Relaxed crystal structures

Ge64O (Cm), no spin, relaxed in r2SCAN+rVV10:
{"group": "Cm", "cell": {"a": 16.093, "b": 15.994, "c": 11.341, "beta": 90.48}, "sites": [["Ge", "2a", 0, 0, 0], ["Ge", "2a", 0.0016, 0, 0.4944], ["Ge", "2a", 0.1078, 0, 0.6479], ["Ge", "2a", 0.1269, 0, 0.1212], ["Ge", "2a", 0.2514, 0, 0.9963], ["Ge", "2a", 0.2759, 0, 0.4808], ["Ge", "2a", 0.3771, 0, 0.1206], ["Ge", "2a", 0.3924, 0, 0.6167], ["Ge", "2a", 0.5019, 0, 0.9966], ["Ge", "2a", 0.5136, 0, 0.4939], ["Ge", "2a", 0.6273, 0, 0.1216], ["Ge", "2a", 0.6335, 0, 0.6236], ["Ge", "2a", 0.7517, 0, 0.9972], ["Ge", "2a", 0.7555, 0, 0.4981], ["Ge", "2a", 0.8759, 0, 0.1244], ["Ge", "2a", 0.8793, 0, 0.6227], ["Ge", "4b", 0.0005, 0.2525, 0.0011], ["Ge", "4b", 0.0009, 0.3752, 0.8713], ["Ge", "4b", 0.0018, 0.2504, 0.497], ["Ge", "4b", 0.0027, 0.1258, 0.3711], ["Ge", "4b", 0.0041, 0.3747, 0.3702], ["Ge", "4b", 0.1192, 0.1293, 0.7573], ["Ge", "4b", 0.1261, 0.2493, 0.623], ["Ge", "4b", 0.1271, 0.125, 0.2461], ["Ge", "4b", 0.1265, 0.3747, 0.7477], ["Ge", "4b", 0.1282, 0.2498, 0.1205], ["Ge", "4b", 0.1285, 0.3744, 0.2461], ["Ge", "4b", 0.2509, 0.1235, 0.8685], ["Ge", "4b", 0.2515, 0.249, 0.4989], ["Ge", "4b", 0.2524, 0.3744, 0.3737], ["Ge", "4b", 0.2515, 0.3746, 0.8723], ["Ge", "4b", 0.2527, 0.2483, 0.9952], ["Ge", "4b", 0.2536, 0.127, 0.3679], ["Ge", "4b", 0.3759, 0.3745, 0.7479], ["Ge", "4b", 0.3767, 0.1234, 0.7439], ["Ge", "4b", 0.3767, 0.2493, 0.1228], ["Ge", "4b", 0.3774, 0.2497, 0.6219], ["Ge", "4b", 0.3765, 0.3742, 0.2482], ["Ge", "4b", 0.3781, 0.125, 0.2459], ["Ge", "4b", 0.497, 0.3721, 0.8801], ["O", "2a", 0.2143, 0, 0.6093]]}
